Relaxed structures: P21 HfZrO4(001) [ferroelectric hafnia (100)] on Pmc21 ScAlN2(010) [wurtzite (10-10)]

2 cells of HfZrO4(001) on 3 of ScAlN2(010), with [100] along [001]; the film is strained by −1.5% and −2.1% in the plane and +1.6% along its normal. The learned potential PET-MAD placed the film on the substrate, for up to three pairs of terminations. DFT then relaxed up to 6 Å on each side of the interface, with the rest of the substrate held and the rest of the film rigid, and the same atoms of each slab alone.

The interface (24 Al, 16 Hf, 48 N, 64 O, 24 Sc and 16 Zr atoms), relaxed in r2SCAN+rVV10:
192
Lattice="0 4.9339 0 -9.9652 0 0 0 0 57.6" pbc="T T F"
Sc -6.649 4.903 6.744
Sc -3.328 4.903 6.744
Sc -0.006 4.903 6.744
N -6.65 2.862 6.769
N -3.328 2.862 6.769
N -0.006 2.862 6.769
Al -8.311 2.433 7.606
Al -4.989 2.433 7.606
Al -1.668 2.433 7.606
N -8.311 0.511 7.751
N -4.989 0.511 7.751
N -1.667 0.511 7.751
N -8.31 2.97 9.42
N -4.988 2.97 9.42
N -1.666 2.97 9.42
Al -8.309 4.844 9.54
Al -4.988 4.844 9.54
Al -1.666 4.844 9.54
N -6.648 0.309 10.445
N -3.326 0.309 10.445
N -0.005 0.309 10.445
Sc -6.647 2.473 10.492
Sc -3.325 2.473 10.492
Sc -0.004 2.473 10.492
Sc -6.644 0.003 12.562
Sc -3.322 0.003 12.562
Sc 0 0.003 12.562
N -6.644 2.775 12.61
N -3.322 2.775 12.61
N 0 2.775 12.61
Al -8.304 2.375 13.537
Al -4.983 2.375 13.537
Al -1.661 2.375 13.537
N -8.304 0.497 13.656
N -4.983 0.497 13.656
N -1.661 0.497 13.656
N -8.304 2.964 15.308
N -4.983 2.964 15.308
N -1.661 2.964 15.308
Al -8.304 4.842 15.427
Al -4.983 4.842 15.427
Al -1.661 4.842 15.427
N -6.644 0.308 16.354
N -3.322 0.308 16.354
N 0 0.308 16.354
Sc -6.644 2.47 16.402
Sc -3.322 2.47 16.402
Sc 0 2.47 16.402
Sc -6.644 0.003 18.477
Sc -3.322 0.003 18.477
Sc 0 0.003 18.477
N -6.644 2.775 18.525
N -3.322 2.775 18.525
N 0 2.775 18.525
Al -8.304 2.375 19.452
Al -4.983 2.375 19.452
Al -1.661 2.375 19.452
N -8.304 0.497 19.571
N -4.983 0.497 19.571
N -1.661 0.497 19.571
N -8.304 2.964 21.224
N -4.983 2.964 21.224
N -1.661 2.964 21.224
Al -8.304 4.842 21.342
Al -4.983 4.842 21.342
Al -1.661 4.842 21.342
N -6.644 0.308 22.27
N -3.322 0.308 22.27
N 0 0.308 22.27
Sc -6.644 2.47 22.317
Sc -3.322 2.47 22.317
Sc 0 2.47 22.317
Sc -9.954 0.004 24.368
Sc -6.612 0.014 24.408
N -9.956 2.78 24.408
N -6.615 2.788 24.437
N -3.356 2.766 24.433
Sc -3.363 4.927 24.392
Al -8.29 2.401 25.336
Al -1.663 2.353 25.295
N -8.279 0.526 25.439
N -1.687 0.473 25.406
Al -4.994 2.375 25.411
N -4.978 0.491 25.596
N -1.644 2.922 27.041
N -8.291 3.043 27.087
N -5.005 2.945 27.205
Al -1.604 4.804 27.174
Al -8.36 4.925 27.228
Al -4.988 4.835 27.385
N -0.041 0.431 28.025
Sc -9.948 2.482 28.178
Sc -3.261 2.49 28.159
N -3.196 0.095 28.32
N -6.713 0.403 28.289
Sc -6.732 2.565 28.284
O -8.355 1.971 29.939
O -0.981 3.464 29.901
O -6.044 3.489 30.057
O -3.263 2.007 30.162
Hf -2.268 0.128 30.321
Hf -7.195 0.245 30.428
Hf -9.699 2.7 31.261
Hf -4.694 2.75 31.306
O -5.9 1.112 31.634
O -0.926 1.077 31.61
O -8.512 4.315 31.795
O -3.523 4.392 31.768
O -5.936 3.7 32.731
O -0.977 3.663 32.675
O -8.585 1.78 32.855
O -3.66 1.839 32.929
Zr -9.895 0.283 33.422
Zr -4.902 0.302 33.51
Zr -7.348 2.905 33.949
Zr -2.329 2.888 33.964
O -0.738 1.762 34.54
O -5.763 1.772 34.557
O -8.659 4.274 34.856
O -3.663 4.274 34.873
O -1.189 4.2 35.247
O -6.17 4.206 35.257
O -8.093 1.924 35.725
O -3.111 1.924 35.725
Hf -9.921 2.889 36.236
Hf -4.938 2.889 36.236
Hf -7.434 0.229 36.59
Hf -2.451 0.229 36.59
O -5.61 1.204 37.101
O -0.627 1.204 37.101
O -8.692 3.82 37.649
O -3.709 3.82 37.649
O -6.201 3.823 37.818
O -1.218 3.823 37.818
O -8.087 1.191 38.377
O -3.105 1.191 38.377
Zr -9.935 0.239 38.904
Zr -4.953 0.239 38.904
Zr -7.442 2.887 39.253
Zr -2.46 2.887 39.253
O -5.577 1.953 39.77
O -0.594 1.953 39.77
O -8.682 4.244 40.338
O -3.7 4.244 40.338
O -6.192 4.245 40.51
O -1.209 4.245 40.51
O -8.093 1.923 41.055
O -3.111 1.923 41.055
Hf -9.921 2.888 41.566
Hf -4.938 2.888 41.566
Hf -7.434 0.228 41.921
Hf -2.451 0.228 41.921
O -5.61 1.203 42.431
O -0.627 1.203 42.431
O -8.692 3.819 42.98
O -3.709 3.819 42.98
O -6.201 3.822 43.149
O -1.218 3.822 43.149
O -8.087 1.19 43.707
O -3.105 1.19 43.707
Zr -9.935 0.238 44.235
Zr -4.953 0.238 44.235
Zr -7.442 2.886 44.583
Zr -2.46 2.886 44.583
O -5.577 1.952 45.101
O -0.594 1.952 45.101
O -8.672 4.239 45.619
O -3.689 4.239 45.619
O -6.185 4.234 45.913
O -1.203 4.234 45.913
O -8.144 1.894 46.357
O -3.162 1.894 46.357
Hf -9.894 2.889 46.918
Hf -4.912 2.889 46.918
Hf -7.42 0.266 47.255
Hf -2.437 0.266 47.255
O -5.733 1.322 47.85
O -0.751 1.322 47.85
O -8.666 3.887 48.208
O -3.684 3.887 48.208
O -6.179 3.921 48.7
O -1.196 3.921 48.7
O -8.274 1.315 49
O -3.292 1.315 49
Zr -9.854 0.282 49.691
Zr -4.871 0.282 49.691
Zr -7.417 2.842 49.882
Zr -2.434 2.842 49.882
O -6.009 1.602 50.666
O -1.026 1.602 50.666
O -8.697 4.003 50.848
O -3.715 4.003 50.848

The strained slab of P21 HfZrO4(001) [ferroelectric hafnia (100)] alone (16 Hf, 64 O and 16 Zr atoms), relaxed in r2SCAN+rVV10:
96
Lattice="0 4.9339 0 -9.9652 0 0 0 0 34.56" pbc="T T F"
O -6.215 4.017 6.853
O -1.232 4.018 6.853
O -8.506 1.596 7.057
O -3.523 1.597 7.057
Hf -9.915 2.845 7.786
Hf -4.932 2.845 7.787
Hf -7.354 0.282 8.005
Hf -2.372 0.282 8.005
O -5.802 1.354 8.683
O -0.82 1.355 8.684
O -8.676 3.906 8.949
O -3.694 3.907 8.948
O -6.177 3.91 9.469
O -1.195 3.911 9.469
O -8.18 1.275 9.849
O -3.198 1.276 9.848
Zr -9.91 0.274 10.439
Zr -4.928 0.274 10.439
Zr -7.402 2.881 10.761
Zr -2.419 2.882 10.761
O -5.612 1.932 11.329
O -0.629 1.932 11.329
O -8.664 4.23 11.8
O -3.681 4.23 11.8
O -6.169 4.248 12.083
O -1.187 4.249 12.083
O -8.08 1.93 12.589
O -3.098 1.93 12.589
Hf -9.908 2.895 13.1
Hf -4.925 2.895 13.1
Hf -7.421 0.235 13.454
Hf -2.438 0.235 13.454
O -5.596 1.21 13.965
O -0.614 1.21 13.965
O -8.679 3.826 14.513
O -3.696 3.826 14.513
O -6.188 3.829 14.683
O -1.205 3.829 14.683
O -8.074 1.197 15.241
O -3.092 1.197 15.241
Zr -9.922 0.245 15.769
Zr -4.94 0.245 15.769
Zr -7.429 2.893 16.117
Zr -2.447 2.893 16.117
O -5.564 1.959 16.634
O -0.581 1.959 16.634
O -8.669 4.25 17.202
O -3.687 4.25 17.202
O -6.179 4.251 17.374
O -1.196 4.251 17.374
O -8.08 1.929 17.92
O -3.098 1.929 17.92
Hf -9.908 2.894 18.431
Hf -4.925 2.894 18.431
Hf -7.421 0.234 18.785
Hf -2.438 0.234 18.785
O -5.596 1.209 19.296
O -0.614 1.209 19.296
O -8.679 3.825 19.844
O -3.696 3.825 19.844
O -6.188 3.828 20.013
O -1.205 3.828 20.013
O -8.074 1.196 20.572
O -3.092 1.196 20.572
Zr -9.922 0.244 21.099
Zr -4.94 0.244 21.099
Zr -7.429 2.892 21.448
Zr -2.447 2.892 21.448
O -5.564 1.958 21.965
O -0.581 1.958 21.965
O -8.659 4.245 22.483
O -3.676 4.245 22.483
O -6.172 4.239 22.778
O -1.19 4.239 22.778
O -8.131 1.9 23.222
O -3.149 1.9 23.222
Hf -9.881 2.895 23.782
Hf -4.899 2.895 23.782
Hf -7.407 0.272 24.12
Hf -2.424 0.272 24.12
O -5.72 1.327 24.714
O -0.738 1.327 24.714
O -8.653 3.892 25.073
O -3.671 3.892 25.073
O -6.166 3.927 25.564
O -1.183 3.927 25.564
O -8.261 1.32 25.864
O -3.279 1.32 25.864
Zr -9.841 0.287 26.555
Zr -4.858 0.287 26.555
Zr -7.404 2.848 26.746
Zr -2.421 2.848 26.746
O -5.996 1.608 27.53
O -1.013 1.608 27.53
O -8.684 4.008 27.712
O -3.701 4.008 27.712

The interface (24 Al, 16 Hf, 48 N, 64 O, 24 Sc and 16 Zr atoms), relaxed in r2SCAN+rVV10:
192
Lattice="0 4.9339 0 -9.9652 0 0 0 0 57.6" pbc="T T F"
Sc -6.649 4.903 6.738
Sc -3.328 4.903 6.738
Sc -0.006 4.903 6.738
N -6.65 2.862 6.764
N -3.328 2.862 6.764
N -0.006 2.862 6.764
Al -8.311 2.433 7.601
Al -4.989 2.433 7.601
Al -1.668 2.433 7.601
N -8.311 0.511 7.745
N -4.989 0.511 7.745
N -1.667 0.511 7.745
N -8.31 2.97 9.415
N -4.988 2.97 9.415
N -1.666 2.97 9.415
Al -8.309 4.844 9.535
Al -4.988 4.844 9.535
Al -1.666 4.844 9.535
N -6.648 0.309 10.44
N -3.326 0.309 10.44
N -0.005 0.309 10.44
Sc -6.647 2.473 10.487
Sc -3.325 2.473 10.487
Sc -0.004 2.473 10.487
Sc -6.644 0.003 12.556
Sc -3.322 0.003 12.556
Sc 0 0.003 12.556
N -6.644 2.775 12.604
N -3.322 2.775 12.604
N 0 2.775 12.604
Al -8.304 2.375 13.531
Al -4.983 2.375 13.531
Al -1.661 2.375 13.531
N -8.304 0.497 13.65
N -4.983 0.497 13.65
N -1.661 0.497 13.65
N -8.304 2.964 15.303
N -4.983 2.964 15.303
N -1.661 2.964 15.303
Al -8.304 4.842 15.421
Al -4.983 4.842 15.421
Al -1.661 4.842 15.421
N -6.644 0.308 16.349
N -3.322 0.308 16.349
N 0 0.308 16.349
Sc -6.644 2.47 16.396
Sc -3.322 2.47 16.396
Sc 0 2.47 16.396
Sc -6.644 0.003 18.472
Sc -3.322 0.003 18.472
Sc 0 0.003 18.472
N -6.644 2.775 18.52
N -3.322 2.775 18.52
N 0 2.775 18.52
Al -8.304 2.375 19.447
Al -4.983 2.375 19.447
Al -1.661 2.375 19.447
N -8.304 0.497 19.566
N -4.983 0.497 19.566
N -1.661 0.497 19.566
N -8.304 2.964 21.218
N -4.983 2.964 21.218
N -1.661 2.964 21.218
Al -8.304 4.842 21.337
Al -4.983 4.842 21.337
Al -1.661 4.842 21.337
N -6.644 0.308 22.264
N -3.322 0.308 22.264
N 0 0.308 22.264
Sc -6.644 2.47 22.312
Sc -3.322 2.47 22.312
Sc 0 2.47 22.312
Sc -6.631 0.005 24.363
Sc -3.288 0.014 24.401
N -6.634 2.781 24.403
N -3.291 2.788 24.43
N -0.032 2.768 24.427
Sc -0.037 4.928 24.387
Al -8.305 2.356 25.293
Al -4.966 2.401 25.328
N -8.327 0.475 25.404
N -4.956 0.527 25.431
Al -1.669 2.376 25.405
N -1.654 0.492 25.588
N -8.287 2.925 27.04
N -4.968 3.042 27.077
N -1.679 2.946 27.2
Al -8.243 4.805 27.173
Al -5.035 4.923 27.22
Al -1.667 4.833 27.375
N -6.678 0.431 28.021
Sc -9.903 2.468 28.153
Sc -6.62 2.483 28.176
N -9.841 0.117 28.316
N -3.388 0.399 28.281
Sc -3.411 2.56 28.276
O -5.027 1.998 29.926
O -7.618 3.461 29.887
O -2.722 3.478 30.045
O -9.886 2.044 30.165
Zr -8.915 0.114 30.337
Zr -3.88 0.239 30.443
Zr -6.383 2.7 31.275
Zr -1.374 2.752 31.32
O -7.568 1.072 31.64
O -2.579 1.103 31.662
O -5.221 4.334 31.833
O -0.238 4.422 31.805
O -7.661 3.676 32.688
O -2.652 3.709 32.745
O -5.258 1.778 32.89
O -0.333 1.838 32.964
Hf -6.574 0.28 33.423
Hf -1.582 0.3 33.505
Hf -8.973 2.886 33.99
Hf -4.026 2.901 33.974
O -7.404 1.734 34.541
O -2.46 1.744 34.557
O -5.349 4.274 34.835
O -0.352 4.278 34.851
O -7.844 4.18 35.262
O -2.859 4.186 35.27
O -9.743 1.935 35.732
O -4.761 1.935 35.732
Zr -6.608 2.887 36.26
Zr -1.626 2.887 36.26
Zr -9.098 0.239 36.608
Zr -4.115 0.239 36.608
O -7.233 1.173 37.126
O -2.25 1.173 37.126
O -5.355 3.816 37.693
O -0.373 3.816 37.693
O -7.848 3.815 37.865
O -2.865 3.815 37.865
O -9.749 1.203 38.411
O -4.766 1.203 38.411
Hf -6.594 0.238 38.922
Hf -1.611 0.238 38.922
Hf -9.089 2.898 39.276
Hf -4.107 2.898 39.276
O -7.265 1.923 39.787
O -2.283 1.923 39.787
O -5.365 4.241 40.335
O -0.382 4.241 40.335
O -7.857 4.239 40.504
O -2.874 4.239 40.504
O -9.743 1.936 41.063
O -4.761 1.936 41.063
Zr -6.608 2.888 41.59
Zr -1.626 2.888 41.59
Zr -9.098 0.24 41.939
Zr -4.115 0.24 41.939
O -7.233 1.175 42.456
O -2.25 1.175 42.456
O -5.355 3.817 43.024
O -0.373 3.817 43.024
O -7.848 3.817 43.196
O -2.865 3.817 43.196
O -9.749 1.204 43.741
O -4.766 1.204 43.741
Hf -6.594 0.239 44.253
Hf -1.611 0.239 44.253
Hf -9.089 2.899 44.607
Hf -4.107 2.899 44.607
O -7.265 1.924 45.117
O -2.283 1.924 45.117
O -5.351 4.244 45.625
O -0.368 4.244 45.625
O -7.845 4.227 45.906
O -2.863 4.227 45.906
O -9.786 1.924 46.375
O -4.803 1.924 46.375
Zr -6.585 2.881 46.948
Zr -1.602 2.881 46.948
Zr -9.092 0.27 47.264
Zr -4.11 0.27 47.264
O -7.375 1.282 47.869
O -2.392 1.282 47.869
O -5.358 3.906 48.239
O -0.375 3.906 48.239
O -7.849 3.904 48.754
O -2.867 3.904 48.754
O -9.962 1.345 49.027
O -4.979 1.345 49.027
Hf -6.535 0.28 49.702
Hf -1.552 0.28 49.702
Hf -9.086 2.841 49.919
Hf -4.104 2.841 49.919
O -7.691 1.588 50.667
O -2.708 1.588 50.667
O -5.392 4.01 50.858
O -0.41 4.01 50.858

The strained slab of P21 HfZrO4(001) [ferroelectric hafnia (100)] alone (16 Hf, 64 O and 16 Zr atoms), relaxed in r2SCAN+rVV10:
96
Lattice="0 4.9339 0 -9.9652 0 0 0 0 34.56" pbc="T T F"
O -7.863 4.009 6.856
O -2.88 4.01 6.855
O -5.165 1.614 7.041
O -0.182 1.613 7.041
Zr -6.585 2.845 7.813
Zr -1.602 2.845 7.813
Zr -9.017 0.286 8.004
Zr -4.034 0.287 8.004
O -7.444 1.325 8.703
O -2.462 1.325 8.704
O -5.351 3.932 8.992
O -0.369 3.932 8.992
O -7.836 3.897 9.493
O -2.853 3.897 9.492
O -9.878 1.328 9.851
O -4.896 1.328 9.85
Hf -6.585 0.276 10.441
Hf -1.603 0.276 10.441
Hf -9.06 2.893 10.78
Hf -4.077 2.893 10.78
O -7.309 1.905 11.34
O -2.326 1.905 11.34
O -5.35 4.238 11.783
O -0.367 4.238 11.783
O -7.836 4.247 12.079
O -2.854 4.247 12.079
O -9.734 1.949 12.587
O -4.751 1.949 12.587
Zr -6.599 2.901 13.115
Zr -1.617 2.901 13.115
Zr -9.089 0.253 13.463
Zr -4.106 0.253 13.463
O -7.223 1.187 13.981
O -2.241 1.187 13.981
O -5.346 3.83 14.548
O -0.363 3.83 14.548
O -7.838 3.829 14.72
O -2.856 3.829 14.72
O -9.74 1.217 15.266
O -4.757 1.217 15.266
Hf -6.585 0.252 15.777
Hf -1.602 0.252 15.777
Hf -9.08 2.912 16.131
Hf -4.098 2.912 16.131
O -7.256 1.937 16.642
O -2.273 1.937 16.642
O -5.356 4.255 17.19
O -0.373 4.255 17.19
O -7.847 4.252 17.359
O -2.865 4.252 17.359
O -9.734 1.95 17.918
O -4.751 1.95 17.918
Zr -6.599 2.902 18.445
Zr -1.617 2.902 18.445
Zr -9.089 0.254 18.794
Zr -4.106 0.254 18.794
O -7.223 1.188 19.311
O -2.241 1.188 19.311
O -5.346 3.831 19.879
O -0.363 3.831 19.879
O -7.838 3.83 20.051
O -2.856 3.83 20.051
O -9.74 1.218 20.596
O -4.757 1.218 20.596
Hf -6.585 0.253 21.108
Hf -1.602 0.253 21.108
Hf -9.08 2.913 21.462
Hf -4.098 2.913 21.462
O -7.256 1.938 21.972
O -2.273 1.938 21.972
O -5.342 4.257 22.48
O -0.359 4.257 22.48
O -7.836 4.241 22.761
O -2.853 4.241 22.761
O -9.776 1.938 23.23
O -4.794 1.938 23.23
Zr -6.575 2.894 23.803
Zr -1.593 2.894 23.803
Zr -9.083 0.283 24.119
Zr -4.1 0.283 24.119
O -7.366 1.296 24.724
O -2.383 1.296 24.724
O -5.348 3.919 25.094
O -0.366 3.919 25.094
O -7.84 3.918 25.608
O -2.857 3.918 25.608
O -9.953 1.359 25.882
O -4.97 1.359 25.882
Hf -6.525 0.293 26.557
Hf -1.543 0.293 26.557
Hf -9.077 2.854 26.774
Hf -4.095 2.854 26.774
O -7.682 1.602 27.522
O -2.699 1.602 27.522
O -5.383 4.024 27.712
O -0.4 4.024 27.712
